Relaxed structures: Pm-3m YMg(100) on I4mm BaSrTi2O6(110) [perovskite (100)]

2 cells of YMg(100) on 1 of BaSrTi2O6(110), with [01-1] along [1-11]; the film is strained by +4.2% and +3.7% in the plane and −4.3% along its normal. The learned potential PET-MAD placed the film on the substrate, for up to three pairs of terminations. DFT then relaxed up to 6 Å on each side of the interface, with the rest of the substrate held and the rest of the film rigid, and the same atoms of each slab alone.

The interface (5 Ba, 8 Mg, 30 O, 5 Sr, 10 Ti and 8 Y atoms), relaxed in r2SCAN+rVV10:
66
Lattice="5.5915 0 0 -0.0288 5.5914 0 0 0 46.08" pbc="T T F"
O 2.719 0.034 6.982
Ba 2.768 2.816 6.972
O 5.54 2.867 6.982
Sr 0 0.008 7.257
Ti 2.793 0.007 8.879
O 4.146 1.434 8.891
O 1.347 1.451 8.907
Ti -0.013 2.805 8.879
O 1.335 4.23 8.923
O 4.117 4.235 8.904
Ba 5.572 0.024 10.936
O 2.752 0.059 10.909
Sr 2.778 2.807 10.932
O 5.513 2.838 10.91
O 1.331 1.457 12.866
O 4.134 1.45 12.861
Ti -0.013 2.795 12.866
O 1.324 4.246 12.871
O 4.112 4.253 12.866
Ti 2.768 5.59 12.866
O 2.739 0.049 14.837
Sr 5.584 0.007 14.837
Ba 2.758 2.819 14.837
O 5.528 2.852 14.837
O 1.331 1.457 16.809
O 4.134 1.45 16.814
Ti -0.013 2.795 16.809
O 1.324 4.246 16.804
O 4.112 4.253 16.809
Ti 2.768 5.59 16.809
Ba 5.568 0.024 18.781
O 2.747 0.056 18.781
Sr 2.774 2.803 18.781
O 5.521 2.845 18.781
Ti 2.758 0.036 20.702
Ti 5.541 2.833 20.702
O 1.35 1.437 20.797
O 4.151 1.433 20.805
O 1.333 4.237 20.806
O 4.132 4.234 20.797
Sr 5.552 0.039 22.504
Ba 2.743 2.834 22.649
O 2.757 0.039 22.84
O 5.538 2.834 22.84
Ti 2.758 0.036 24.723
Ti 5.539 2.832 24.723
O 1.348 1.431 24.954
O 4.149 1.434 24.977
O 1.338 4.231 24.978
O 4.137 4.235 24.954
Y 5.554 0.036 26.28
Y 2.744 2.832 26.301
Mg 2.758 0.036 28.308
Mg 5.539 2.832 28.308
Y 5.553 0.036 30.091
Y 2.743 2.832 30.096
Mg 2.758 0.036 31.873
Mg 5.539 2.832 31.873
Y 5.553 0.036 33.693
Y 2.743 2.832 33.693
Mg 2.759 0.037 35.477
Mg 5.541 2.833 35.477
Y 5.554 0.034 37.306
Y 2.744 2.83 37.306
Mg 2.762 0.033 39.122
Mg 5.543 2.829 39.122

The strained slab of Pm-3m YMg(100) alone (8 Mg and 8 Y atoms), relaxed in r2SCAN+rVV10:
16
Lattice="5.5915 0 0 -0.0288 5.5914 0 0 0 25.6" pbc="T T F"
Y 5.554 0.03 6.503
Y 2.747 2.835 6.503
Mg 2.759 0.041 8.228
Mg 5.544 2.829 8.227
Y 5.551 0.033 10.036
Y 2.743 2.833 10.036
Mg 2.757 0.035 11.848
Mg 5.538 2.83 11.848
Y 5.553 0.035 13.668
Y 2.742 2.83 13.668
Mg 2.759 0.035 15.452
Mg 5.54 2.831 15.452
Y 5.554 0.033 17.281
Y 2.743 2.829 17.281
Mg 2.761 0.031 19.097
Mg 5.542 2.827 19.097
